Relaxed structures from a DFT study of B on C's site at the C core of the basal 90° Shockley partial in SiC (P63mc)

They can include metastable forms and reference structures, such as a clean host or a free molecule. Learned potentials proposed many of the starting structures, and made any amorphous part.

The defect in the dipole's cell (BC447Si448, charge -1), relaxed in r2SCAN:
896
Lattice="19.5527 -20.1928 -1.5565 17.7566 20.1928 1.5522 0 0 12.3107" pbc="T T T"
Si 8.969 -2.383 -0.168
C 8.89 -5.509 -0.061
C 17.578 -17.965 -0.015
Si 19.37 -17.342 -0.011
C 19.454 -15.448 -0.012
Si 15.939 -14.795 -0.012
Si 21.244 -14.824 -0.013
C 15.97 -12.905 -0.012
C 21.283 -12.92 -0.014
Si 14.205 -12.275 -0.012
Si 19.512 -12.287 -0.013
Si 24.853 -12.308 -0.021
C 14.204 -10.403 -0.012
C 19.52 -10.395 -0.012
C 24.865 -10.395 -0.015
Si 12.428 -9.79 -0.013
Si 17.742 -9.765 -0.011
Si 23.083 -9.755 -0.013
Si 28.433 -9.76 -0.016
C 12.411 -7.919 -0.018
C 17.72 -7.873 -0.01
C 23.076 -7.843 -0.01
C 28.442 -7.829 -0.009
Si 8.883 -7.353 -0.034
Si 14.169 -7.281 -0.011
Si 19.489 -7.24 -0.009
Si 24.858 -7.197 -0.009
Si 30.235 -7.205 -0.017
C 14.13 -5.408 -0.008
C 19.437 -5.351 -0.008
C 24.829 -5.285 -0.003
C 30.261 -5.287 -0.021
Si 10.648 -4.887 -0.018
Si 5.411 -4.813 -0.021
Si 15.872 -4.747 -0.006
Si 21.201 -4.706 -0.009
Si 32.082 -4.689 -0.012
Si 26.619 -4.618 0.031
C 10.665 -3.07 -0.007
C 5.489 -2.928 -0.018
C 15.777 -2.858 0.001
C 21.088 -2.811 -0.011
C 32.163 -2.783 -0.017
Si 13.987 -2.251 0.002
Si 3.793 -2.238 0.01
Si 19.266 -2.198 -0.005
Si 24.642 -2.116 0.012
Si 30.375 -2.108 -0.029
C 13.799 -0.364 0.034
C 19.06 -0.313 -0.002
C 36.009 -0.304 -0.007
C 26.564 -2.683 0.091
C 4.052 -0.346 0.069
Si 5.942 0.24 0.114
Si 11.982 0.222 0.061
Si 27.17 0.537 0.371
Si 9.391 0.214 1.193
C 8.068 -3.049 1.379
Si 25.079 0.534 1.404
C 8.959 2.126 1.439
C 20.23 -17.979 1.531
C 22.118 -15.464 1.527
C 16.806 -15.432 1.526
Si 23.921 -14.851 1.52
Si 18.584 -14.808 1.526
C 13.326 -12.884 1.528
C 18.622 -12.912 1.526
C 23.953 -12.936 1.52
Si 16.856 -12.281 1.526
Si 22.178 -12.295 1.524
C 11.549 -10.413 1.527
C 16.859 -10.398 1.527
C 22.19 -10.393 1.526
C 27.539 -10.405 1.522
Si 9.772 -9.808 1.525
Si 15.083 -9.776 1.527
Si 20.408 -9.761 1.528
Si 25.76 -9.753 1.524
C 9.764 -7.947 1.513
C 15.063 -7.894 1.527
C 20.391 -7.861 1.529
C 25.762 -7.83 1.529
Si 11.529 -7.326 1.528
Si 16.823 -7.255 1.529
Si 22.166 -7.225 1.529
Si 27.549 -7.187 1.534
C 6.254 -5.464 1.517
C 11.51 -5.471 1.533
C 16.773 -5.372 1.532
C 22.119 -5.33 1.531
C 27.557 -5.266 1.546
Si 8.029 -4.884 1.463
Si 13.239 -4.785 1.53
Si 18.526 -4.725 1.532
Si 23.892 -4.675 1.533
Si 29.385 -4.655 1.532
C 2.887 -2.872 1.541
C 13.171 -2.898 1.543
C 18.415 -2.833 1.535
C 23.776 -2.781 1.536
C 29.455 -2.758 1.533
Si 6.38 -2.361 1.527
Si 11.394 -2.307 1.522
Si 16.61 -2.216 1.542
Si 21.939 -2.175 1.533
Si 33.117 -2.173 1.526
C 1.342 -0.317 1.549
C 21.695 -0.293 1.531
C 33.359 -0.281 1.5
Si 19.895 0.328 1.541
Si 35.161 0.336 1.523
Si 29.926 0.394 1.524
C 3.352 2.195 1.549
C 19.726 2.22 1.542
Si 5.186 2.795 1.541
Si 10.744 2.756 1.519
Si 16.151 2.82 1.546
Si 21.469 2.864 1.54
Si 31.858 2.894 1.543
C 5.248 4.7 1.534
C 10.689 4.666 1.532
C 16.068 4.713 1.542
C 21.397 4.749 1.545
C 31.921 4.779 1.543
Si 7.058 5.311 1.508
Si 12.468 5.315 1.539
Si 17.837 5.354 1.543
Si 28.426 5.457 1.548
C 7.076 7.236 1.527
C 12.444 7.229 1.54
C 17.798 7.25 1.543
C 23.119 7.281 1.547
C 28.426 7.321 1.543
Si 10.654 7.855 1.537
Si 16.012 7.869 1.543
Si 21.341 7.886 1.545
Si 26.651 7.915 1.548
C 10.658 9.775 1.541
C 16.007 9.765 1.544
C 21.328 9.763 1.543
C 26.644 9.773 1.539
Si 14.229 10.402 1.543
Si 19.558 10.396 1.543
Si 24.867 10.382 1.54
C 24.865 12.246 1.536
C 14.251 12.309 1.546
C 19.571 12.286 1.544
Si 16.041 12.929 1.546
Si 21.348 12.898 1.542
C 16.095 14.824 1.549
C 21.388 14.779 1.543
Si 17.893 15.45 1.549
Si 27.661 -2.093 1.607
C 11.17 -0.424 1.601
C 16.401 -0.331 1.561
Si 3.154 0.302 1.564
Si 14.575 0.283 1.583
C 14.383 2.179 1.551
C 30.083 2.288 1.558
C 24.911 2.385 1.552
Si 26.662 2.99 1.602
C 26.665 4.845 1.574
Si 23.147 5.403 1.551
C 18.003 17.346 1.554
Si 16.257 17.994 1.551
C 28.156 -0.24 1.738
C 6.746 -0.525 1.758
C 8.277 -0.521 2.487
Si 8.807 -2.354 2.905
Si 8.884 -7.342 3.048
C 8.879 -5.487 3.026
Si 10.617 -4.83 3.05
Si 24.683 -2.12 3.044
C 24.412 -0.237 3.001
C 30.819 -0.249 3.014
Si 22.555 0.36 3.049
Si 7.946 2.73 2.974
C 7.95 4.654 3.031
C 17.573 -17.964 3.064
Si 19.366 -17.341 3.067
C 19.451 -15.447 3.065
Si 15.95 -14.782 3.066
Si 21.241 -14.822 3.064
C 15.977 -12.898 3.067
C 21.281 -12.919 3.063
Si 14.208 -12.277 3.068
Si 19.511 -12.287 3.065
Si 24.854 -12.309 3.057
C 14.207 -10.406 3.067
C 19.519 -10.395 3.066
C 24.866 -10.396 3.063
Si 12.431 -9.795 3.066
Si 17.741 -9.766 3.067
Si 23.084 -9.755 3.065
Si 28.433 -9.758 3.064
C 12.418 -7.929 3.062
C 17.719 -7.874 3.068
C 23.076 -7.844 3.068
C 28.442 -7.828 3.073
Si 14.172 -7.282 3.064
Si 19.488 -7.241 3.068
Si 24.858 -7.199 3.068
Si 30.235 -7.205 3.075
C 14.133 -5.407 3.065
C 19.435 -5.352 3.071
C 24.832 -5.288 3.069
C 30.262 -5.288 3.084
Si 5.411 -4.818 3.065
Si 15.872 -4.745 3.071
Si 21.199 -4.708 3.07
Si 32.088 -4.697 3.074
Si 26.622 -4.62 3.075
C 5.493 -2.942 3.073
C 10.575 -2.94 3.057
C 15.773 -2.853 3.079
C 21.082 -2.816 3.071
C 32.182 -2.802 3.078
C 26.572 -2.688 3.078
Si 3.786 -2.248 3.079
Si 13.979 -2.246 3.085
Si 19.264 -2.199 3.074
Si 30.413 -2.111 3.069
C 13.711 -0.364 3.144
C 3.97 -0.349 3.108
C 19.051 -0.315 3.074
C 35.998 -0.302 3.073
Si 5.769 0.239 3.142
Si 0.502 0.321 3.091
Si 17.25 0.311 3.087
Si 32.563 0.361 3.051
C 6.067 2.134 3.067
C 11.665 2.121 3.089
C 17.072 2.205 3.082
C 22.355 2.246 3.081
C 32.71 2.255 3.076
C 27.527 2.376 3.148
Si 2.488 2.83 3.09
Si 13.451 2.78 3.09
Si 18.825 2.843 3.079
Si 24.071 2.929 3.101
Si 34.485 2.871 3.075
Si 29.277 2.998 3.093
C 13.377 4.683 3.081
C 18.742 4.73 3.081
C 24.031 4.8 3.101
C 29.3 4.85 3.083
Si 9.758 5.281 3.064
Si 15.156 5.334 3.082
Si 20.5 5.373 3.083
Si 25.783 5.444 3.107
Si 31.07 5.436 3.081
C 9.758 7.213 3.075
C 15.122 7.239 3.082
C 20.463 7.261 3.083
C 25.77 7.309 3.091
Si 7.977 7.865 3.069
Si 13.332 7.86 3.081
Si 18.683 7.877 3.082
Si 23.994 7.903 3.086
Si 29.31 7.918 3.082
C 13.332 9.769 3.083
C 18.672 9.764 3.082
C 23.983 9.767 3.08
Si 11.553 10.42 3.081
Si 16.898 10.399 3.082
Si 22.211 10.389 3.081
C 11.569 12.345 3.085
C 16.918 12.297 3.084
C 22.215 12.267 3.08
Si 18.7 12.918 3.084
Si 23.99 12.866 3.074
Si 13.367 12.951 3.084
C 18.753 14.807 3.086
C 13.411 14.852 3.085
Si 20.54 15.428 3.084
Si 15.222 15.467 3.087
C 15.327 17.366 3.087
Si 18.912 17.979 3.094
Si 11.826 0.217 3.184
Si 27.876 0.564 3.444
Si 8.335 0.212 4.293
C 8.058 -3.006 4.501
Si 29.97 0.54 4.472
C 8.793 2.086 4.507
C 20.227 -17.978 4.605
Si 22.036 -17.359 4.607
C 22.117 -15.462 4.601
C 16.804 -15.435 4.605
Si 18.584 -14.809 4.606
Si 23.918 -14.848 4.594
C 13.322 -12.891 4.607
C 18.622 -12.913 4.605
C 23.951 -12.935 4.595
Si 16.856 -12.281 4.606
Si 22.178 -12.294 4.601
C 11.55 -10.412 4.604
C 16.859 -10.398 4.607
C 22.19 -10.393 4.604
C 27.539 -10.405 4.599
Si 9.773 -9.809 4.6
Si 15.083 -9.774 4.605
Si 20.408 -9.76 4.605
Si 25.76 -9.752 4.602
C 9.766 -7.948 4.587
C 15.062 -7.891 4.605
C 20.393 -7.859 4.607
C 25.761 -7.828 4.607
Si 11.528 -7.321 4.591
Si 16.823 -7.255 4.607
Si 22.169 -7.222 4.607
Si 27.544 -7.178 4.613
C 6.257 -5.464 4.598
C 11.507 -5.459 4.585
C 16.772 -5.371 4.61
C 22.126 -5.325 4.608
C 27.535 -5.243 4.625
Si 8.022 -4.865 4.559
Si 13.246 -4.796 4.604
Si 18.525 -4.726 4.61
Si 23.903 -4.668 4.607
Si 29.339 -4.604 4.609
C 2.887 -2.866 4.619
C 13.182 -2.917 4.614
C 18.413 -2.834 4.613
C 23.811 -2.766 4.599
C 29.337 -2.63 4.605
Si 11.412 -2.363 4.625
Si 6.377 -2.298 4.609
Si 16.611 -2.216 4.617
Si 21.951 -2.173 4.603
Si 33.128 -2.174 4.608
C 1.354 -0.317 4.638
C 16.413 -0.33 4.625
C 21.697 -0.293 4.58
C 33.359 -0.282 4.606
Si 14.599 0.286 4.641
Si 19.895 0.328 4.601
Si 35.158 0.337 4.615
Si 25.119 0.386 4.6
C 3.364 2.19 4.632
C 14.401 2.181 4.624
C 19.722 2.22 4.617
C 24.958 2.284 4.633
C 30.141 2.39 4.621
Si 10.682 2.682 4.599
Si 5.202 2.783 4.625
Si 16.161 2.824 4.621
Si 21.463 2.865 4.617
Si 31.892 2.936 4.617
C 10.654 4.622 4.61
C 5.254 4.691 4.614
C 16.073 4.715 4.62
C 21.394 4.75 4.621
C 26.663 4.832 4.649
C 31.94 4.808 4.618
Si 7.063 5.3 4.588
Si 12.451 5.295 4.616
Si 17.84 5.356 4.62
Si 23.14 5.416 4.628
Si 28.426 5.447 4.631
C 7.078 7.229 4.605
C 12.435 7.217 4.618
C 17.8 7.251 4.621
C 23.115 7.289 4.625
C 28.426 7.314 4.624
Si 10.652 7.855 4.614
Si 16.013 7.87 4.62
Si 21.339 7.89 4.622
Si 26.651 7.914 4.627
C 10.658 9.776 4.618
C 16.007 9.766 4.621
C 21.327 9.765 4.621
C 26.643 9.772 4.617
Si 14.23 10.405 4.621
Si 19.557 10.396 4.621
Si 24.868 10.384 4.618
C 14.251 12.312 4.623
C 19.57 12.285 4.622
C 24.867 12.251 4.613
Si 16.041 12.93 4.623
Si 21.347 12.898 4.62
C 16.095 14.825 4.625
C 21.387 14.777 4.622
Si 17.892 15.451 4.626
C 18.001 17.349 4.631
Si 16.253 17.995 4.628
Si 27.38 -2.064 4.674
C 6.585 -0.402 4.689
Si 3.176 0.298 4.662
Si 26.669 2.972 4.676
C 11.028 -0.533 4.835
C 26.895 -0.233 4.799
C 9.485 -0.55 5.512
Si 8.973 -2.382 5.977
C 17.578 -17.965 6.14
Si 19.37 -17.342 6.145
C 19.454 -15.449 6.144
Si 15.939 -14.795 6.144
Si 21.244 -14.824 6.143
C 15.97 -12.905 6.144
C 21.283 -12.92 6.141
Si 14.205 -12.274 6.144
Si 19.512 -12.287 6.143
Si 24.852 -12.307 6.134
C 14.204 -10.402 6.143
C 19.52 -10.395 6.144
C 24.864 -10.395 6.141
Si 12.428 -9.789 6.143
Si 17.742 -9.765 6.144
Si 23.083 -9.754 6.143
Si 28.433 -9.759 6.139
C 12.411 -7.917 6.138
C 17.721 -7.873 6.145
C 23.075 -7.843 6.146
C 28.442 -7.829 6.146
Si 8.883 -7.351 6.123
Si 14.17 -7.281 6.144
Si 19.489 -7.24 6.146
Si 24.858 -7.197 6.147
Si 30.235 -7.205 6.138
C 8.889 -5.503 6.096
C 14.13 -5.405 6.148
C 19.437 -5.351 6.147
C 30.261 -5.287 6.134
Si 10.644 -4.883 6.139
Si 5.409 -4.812 6.134
Si 15.873 -4.747 6.149
Si 21.201 -4.706 6.146
Si 32.082 -4.689 6.143
C 10.653 -3.054 6.149
C 5.485 -2.93 6.134
C 21.089 -2.811 6.144
C 32.163 -2.783 6.138
Si 19.268 -2.198 6.149
Si 30.375 -2.108 6.126
C 24.235 -0.262 6.104
C 36.007 -0.304 6.147
C 30.641 -0.216 6.079
Si 22.491 0.35 6.13
Si 32.496 0.371 6.124
C 11.691 2.123 6.142
Si 7.953 2.724 6.091
C 7.955 4.651 6.125
Si 9.758 5.283 6.145
Si 7.977 7.867 6.146
C 24.829 -5.285 6.152
Si 26.619 -4.618 6.186
C 15.775 -2.857 6.156
C 26.564 -2.683 6.247
Si 13.986 -2.253 6.16
Si 3.788 -2.238 6.163
Si 24.642 -2.116 6.167
C 13.79 -0.365 6.183
C 4.042 -0.345 6.22
C 19.063 -0.312 6.152
Si 11.99 0.227 6.227
Si 0.496 0.323 6.164
Si 17.248 0.311 6.165
C 6.094 2.143 6.18
C 17.071 2.204 6.162
C 22.347 2.245 6.152
C 32.698 2.256 6.155
C 27.515 2.353 6.227
Si 13.465 2.793 6.153
Si 18.826 2.841 6.159
Si 24.065 2.933 6.155
Si 29.268 2.946 6.176
Si 34.481 2.867 6.157
C 13.382 4.689 6.156
C 18.742 4.729 6.16
C 24.028 4.801 6.159
C 29.293 4.819 6.169
Si 15.159 5.337 6.157
Si 20.501 5.372 6.161
Si 25.782 5.442 6.181
Si 31.063 5.425 6.159
C 9.758 7.214 6.152
C 15.124 7.241 6.158
C 20.463 7.261 6.161
C 25.769 7.308 6.168
Si 13.333 7.859 6.156
Si 18.683 7.878 6.16
Si 23.994 7.903 6.164
Si 29.31 7.92 6.16
C 13.334 9.766 6.158
C 18.672 9.765 6.16
C 23.983 9.768 6.158
Si 11.555 10.415 6.158
Si 16.898 10.399 6.16
Si 22.211 10.39 6.159
C 11.574 12.334 6.162
C 16.918 12.298 6.162
C 22.217 12.268 6.158
Si 13.369 12.949 6.164
Si 18.7 12.918 6.161
Si 23.992 12.866 6.153
C 13.417 14.848 6.167
C 18.752 14.808 6.163
Si 20.54 15.43 6.163
Si 15.225 15.466 6.165
C 15.333 17.364 6.168
Si 18.912 17.98 6.173
Si 5.92 0.243 6.273
Si 27.17 0.537 6.527
Si 9.404 0.207 7.354
C 8.071 -3.023 7.526
Si 8.031 -4.87 7.618
Si 25.079 0.534 7.56
C 8.969 2.105 7.567
C 20.23 -17.98 7.687
C 22.119 -15.465 7.683
C 16.806 -15.432 7.682
Si 23.921 -14.851 7.676
Si 18.585 -14.808 7.681
C 13.326 -12.883 7.683
C 18.623 -12.912 7.681
C 23.953 -12.936 7.676
Si 16.856 -12.281 7.682
Si 22.179 -12.295 7.68
C 11.549 -10.412 7.682
C 16.86 -10.398 7.682
C 22.19 -10.393 7.682
C 27.539 -10.405 7.677
Si 9.772 -9.807 7.68
Si 15.084 -9.776 7.682
Si 20.408 -9.761 7.683
Si 25.76 -9.753 7.68
C 9.765 -7.945 7.668
C 15.063 -7.894 7.681
C 20.391 -7.861 7.685
C 25.762 -7.83 7.684
Si 11.528 -7.321 7.683
Si 16.823 -7.256 7.684
Si 22.167 -7.225 7.685
Si 27.549 -7.187 7.69
C 6.256 -5.457 7.672
C 11.508 -5.462 7.688
C 16.774 -5.372 7.687
C 22.119 -5.33 7.687
C 27.557 -5.266 7.702
Si 13.239 -4.784 7.687
Si 18.526 -4.726 7.687
Si 23.892 -4.676 7.689
Si 29.385 -4.655 7.688
C 2.884 -2.872 7.694
C 13.167 -2.895 7.698
C 18.416 -2.833 7.689
C 23.777 -2.781 7.691
C 29.455 -2.758 7.688
Si 6.368 -2.358 7.677
Si 11.391 -2.307 7.688
Si 16.612 -2.216 7.696
Si 21.939 -2.175 7.688
Si 33.117 -2.173 7.682
C 1.336 -0.317 7.702
C 16.405 -0.331 7.709
C 21.696 -0.293 7.686
C 33.359 -0.281 7.655
Si 3.144 0.303 7.717
Si 14.584 0.284 7.734
Si 19.896 0.328 7.696
Si 35.161 0.336 7.678
Si 29.926 0.394 7.679
C 3.348 2.196 7.702
C 14.386 2.179 7.704
C 19.726 2.22 7.697
C 30.083 2.288 7.713
C 24.911 2.385 7.707
Si 5.18 2.799 7.696
Si 10.755 2.756 7.673
Si 16.154 2.821 7.701
Si 21.469 2.865 7.695
Si 31.858 2.894 7.699
C 5.245 4.702 7.687
C 10.688 4.663 7.686
C 16.069 4.714 7.698
C 21.397 4.749 7.701
C 26.665 4.845 7.729
C 31.921 4.779 7.698
Si 7.054 5.315 7.66
Si 12.468 5.315 7.695
Si 17.837 5.355 7.698
Si 23.147 5.403 7.707
Si 28.426 5.457 7.704
C 7.075 7.238 7.679
C 12.444 7.229 7.696
C 17.798 7.251 7.698
C 23.119 7.281 7.703
C 28.426 7.32 7.698
Si 10.654 7.855 7.693
Si 16.012 7.869 7.698
Si 21.342 7.887 7.7
Si 26.65 7.915 7.704
C 10.658 9.775 7.696
C 16.007 9.765 7.699
C 21.329 9.764 7.698
C 26.643 9.774 7.695
Si 14.229 10.402 7.699
Si 19.558 10.396 7.699
Si 24.867 10.383 7.696
C 24.866 12.249 7.691
C 14.251 12.309 7.701
C 19.571 12.286 7.7
Si 16.04 12.929 7.701
Si 21.348 12.899 7.697
C 16.095 14.824 7.704
C 21.388 14.779 7.698
Si 17.892 15.45 7.704
C 18.002 17.346 7.709
Si 16.256 17.994 7.706
Si 27.661 -2.093 7.763
C 11.158 -0.417 7.75
Si 26.662 2.99 7.758
C 6.718 -0.52 7.888
C 28.156 -0.24 7.893
C 8.233 -0.512 8.588
Si 8.798 -2.334 9.082
Si 7.938 2.731 9.125
C 17.574 -17.964 9.22
Si 19.367 -17.341 9.223
C 19.452 -15.448 9.221
Si 15.95 -14.782 9.222
Si 21.242 -14.823 9.22
C 15.977 -12.898 9.222
C 21.281 -12.919 9.219
Si 14.208 -12.277 9.223
Si 19.511 -12.288 9.221
Si 24.855 -12.31 9.212
C 14.207 -10.405 9.222
C 19.519 -10.395 9.222
C 24.866 -10.396 9.218
Si 12.431 -9.794 9.22
Si 17.741 -9.766 9.222
Si 23.084 -9.755 9.22
Si 28.433 -9.759 9.219
C 12.419 -7.929 9.215
C 17.72 -7.874 9.223
C 23.076 -7.844 9.223
C 28.442 -7.828 9.229
Si 8.883 -7.339 9.202
Si 14.172 -7.282 9.219
Si 19.488 -7.241 9.224
Si 24.858 -7.199 9.223
Si 30.235 -7.205 9.231
C 8.879 -5.484 9.177
C 14.135 -5.409 9.219
C 19.435 -5.352 9.226
C 24.832 -5.288 9.224
C 30.262 -5.288 9.239
Si 5.41 -4.817 9.221
Si 10.614 -4.822 9.21
Si 15.873 -4.746 9.226
Si 21.199 -4.708 9.225
Si 32.088 -4.697 9.229
Si 26.622 -4.62 9.231
C 5.49 -2.941 9.225
C 10.569 -2.93 9.217
C 15.776 -2.854 9.231
C 21.082 -2.816 9.226
C 32.182 -2.802 9.233
C 26.572 -2.688 9.234
Si 3.783 -2.247 9.233
Si 13.983 -2.246 9.242
Si 19.264 -2.199 9.229
Si 24.683 -2.12 9.2
Si 30.413 -2.112 9.225
C 19.051 -0.315 9.228
C 35.998 -0.302 9.229
C 24.412 -0.237 9.156
C 30.819 -0.249 9.17
Si 0.503 0.321 9.247
Si 17.249 0.31 9.241
Si 22.555 0.359 9.205
Si 32.563 0.361 9.207
C 6.062 2.136 9.215
C 11.668 2.12 9.239
C 17.071 2.204 9.238
C 22.355 2.246 9.237
C 32.71 2.255 9.231
Si 2.488 2.83 9.246
Si 13.451 2.781 9.245
Si 18.824 2.842 9.235
Si 34.485 2.87 9.231
Si 29.277 2.998 9.248
C 7.948 4.658 9.174
C 13.379 4.683 9.236
C 18.741 4.73 9.236
C 29.3 4.85 9.238
Si 9.757 5.28 9.22
Si 15.156 5.334 9.238
Si 20.5 5.373 9.238
Si 31.07 5.436 9.237
C 9.757 7.213 9.229
C 15.122 7.24 9.237
C 20.463 7.261 9.238
C 25.769 7.309 9.247
Si 7.977 7.865 9.223
Si 13.332 7.86 9.237
Si 18.683 7.878 9.237
Si 23.994 7.903 9.241
Si 29.31 7.919 9.238
C 13.332 9.768 9.238
C 18.672 9.764 9.237
C 23.983 9.768 9.236
Si 11.553 10.42 9.236
Si 16.898 10.399 9.238
Si 22.211 10.39 9.237
C 11.568 12.345 9.24
C 16.918 12.297 9.239
C 22.217 12.269 9.236
Si 18.7 12.918 9.239
Si 23.992 12.87 9.23
Si 13.367 12.951 9.239
C 18.752 14.807 9.241
C 13.411 14.852 9.24
Si 20.539 15.427 9.239
Si 15.222 15.467 9.242
C 15.327 17.366 9.243
Si 18.91 17.979 9.248
C 13.732 -0.364 9.279
C 3.957 -0.349 9.256
Si 5.753 0.24 9.289
Si 11.86 0.211 9.343
C 27.527 2.376 9.304
Si 24.071 2.929 9.257
C 24.031 4.8 9.256
Si 25.782 5.444 9.263
Si 27.876 0.564 9.599
Si 8.317 0.225 10.404
Si 29.97 0.54 10.627
C 8.781 2.122 10.646
C 9.766 -7.949 10.74
Si 11.528 -7.321 10.744
C 11.509 -5.463 10.736
Si 8.017 -4.87 10.712
C 8.044 -3.026 10.655
C 21.696 -0.293 10.735
Si 7.065 5.297 10.742
C 20.229 -17.978 10.761
Si 22.039 -17.36 10.764
C 22.118 -15.463 10.757
C 16.804 -15.435 10.76
Si 18.584 -14.809 10.761
Si 23.921 -14.85 10.75
C 13.323 -12.89 10.762
C 18.622 -12.913 10.76
C 23.953 -12.936 10.751
Si 16.856 -12.281 10.762
Si 22.179 -12.295 10.757
C 11.55 -10.412 10.759
C 16.859 -10.398 10.762
C 22.19 -10.393 10.759
C 27.539 -10.406 10.755
Si 9.773 -9.809 10.755
Si 15.083 -9.774 10.76
Si 20.409 -9.76 10.76
Si 25.76 -9.752 10.758
C 15.062 -7.892 10.76
C 20.393 -7.86 10.762
C 25.761 -7.828 10.763
Si 16.822 -7.255 10.762
Si 22.169 -7.222 10.762
Si 27.544 -7.178 10.768
C 6.252 -5.47 10.753
C 16.772 -5.372 10.765
C 22.126 -5.325 10.764
C 27.534 -5.243 10.781
Si 13.248 -4.795 10.759
Si 18.525 -4.726 10.765
Si 23.903 -4.668 10.762
Si 29.339 -4.604 10.764
C 2.889 -2.866 10.776
C 13.189 -2.924 10.766
C 18.414 -2.834 10.768
C 23.81 -2.766 10.754
C 29.337 -2.63 10.76
Si 6.378 -2.298 10.762
Si 11.418 -2.345 10.787
Si 16.612 -2.217 10.773
Si 21.95 -2.173 10.758
Si 33.128 -2.174 10.764
Si 27.38 -2.064 10.829
C 6.565 -0.402 10.822
C 1.356 -0.317 10.795
C 16.413 -0.332 10.78
C 33.36 -0.282 10.762
Si 3.18 0.296 10.82
Si 14.598 0.284 10.797
Si 19.893 0.327 10.757
Si 35.159 0.337 10.772
Si 25.119 0.386 10.755
C 3.366 2.189 10.788
C 14.398 2.18 10.779
C 19.721 2.22 10.772
C 24.958 2.284 10.788
C 30.141 2.39 10.777
Si 10.674 2.676 10.752
Si 5.206 2.78 10.78
Si 16.158 2.822 10.777
Si 21.462 2.864 10.773
Si 31.892 2.936 10.772
Si 26.669 2.972 10.831
C 10.654 4.623 10.764
C 5.255 4.689 10.769
C 16.072 4.714 10.775
C 21.394 4.75 10.776
C 26.663 4.832 10.805
C 31.94 4.808 10.774
Si 12.449 5.294 10.772
Si 17.839 5.355 10.776
Si 23.14 5.416 10.783
Si 28.426 5.447 10.787
C 7.079 7.228 10.759
C 12.436 7.218 10.773
C 17.8 7.251 10.776
C 23.115 7.289 10.78
C 28.426 7.314 10.779
Si 10.652 7.855 10.769
Si 16.013 7.87 10.775
Si 21.339 7.889 10.777
Si 26.651 7.914 10.782
C 10.658 9.776 10.774
C 16.007 9.766 10.776
C 21.327 9.765 10.775
C 26.643 9.772 10.772
Si 14.23 10.404 10.776
Si 19.557 10.396 10.776
Si 24.868 10.384 10.773
C 14.251 12.312 10.778
C 19.57 12.285 10.777
C 24.867 12.252 10.768
Si 16.041 12.93 10.778
Si 21.347 12.898 10.776
C 16.095 14.825 10.78
C 21.387 14.777 10.776
Si 17.892 15.451 10.781
C 18.002 17.349 10.787
Si 16.253 17.995 10.784
C 11.13 -0.521 10.934
C 26.894 -0.233 10.954
B 9.554 -0.528 11.622
C 30.641 -0.216 12.234
Si 7.959 2.725 12.249
C 24.234 -0.262 12.259
Si 0.499 0.322 12.321
Si 17.243 0.31 12.322
Si 22.49 0.35 12.285
Si 32.496 0.371 12.279
C 6.1 2.141 12.336
C 11.684 2.123 12.3
C 17.069 2.203 12.318
C 22.346 2.245 12.307
C 32.698 2.256 12.31
Si 13.457 2.789 12.31
Si 18.824 2.84 12.314
Si 24.065 2.933 12.31
Si 29.268 2.946 12.331
Si 34.481 2.868 12.312
C 7.955 4.655 12.282
C 13.382 4.689 12.311
C 18.741 4.728 12.315
C 24.028 4.801 12.314
C 29.293 4.819 12.324
Si 9.759 5.282 12.299
Si 15.158 5.336 12.312
Si 20.5 5.372 12.316
Si 25.782 5.442 12.336
Si 31.063 5.425 12.315
C 9.759 7.215 12.307
C 15.124 7.24 12.313
C 20.463 7.261 12.316
C 25.769 7.308 12.323
Si 7.978 7.864 12.301
Si 13.334 7.859 12.311
Si 18.683 7.877 12.315
Si 23.994 7.902 12.319
Si 29.31 7.92 12.315
C 13.334 9.766 12.313
C 18.672 9.764 12.315
C 23.983 9.767 12.313
Si 11.555 10.415 12.314
Si 16.898 10.399 12.315
Si 22.211 10.389 12.314
C 11.574 12.334 12.318
C 16.918 12.298 12.317
C 22.215 12.266 12.313
Si 13.369 12.948 12.319
Si 18.7 12.919 12.317
Si 23.99 12.864 12.309
C 13.417 14.848 12.322
C 18.753 14.808 12.319
Si 20.54 15.43 12.318
Si 15.225 15.466 12.321
C 15.334 17.364 12.324
Si 18.914 17.98 12.329
C 27.515 2.353 12.383
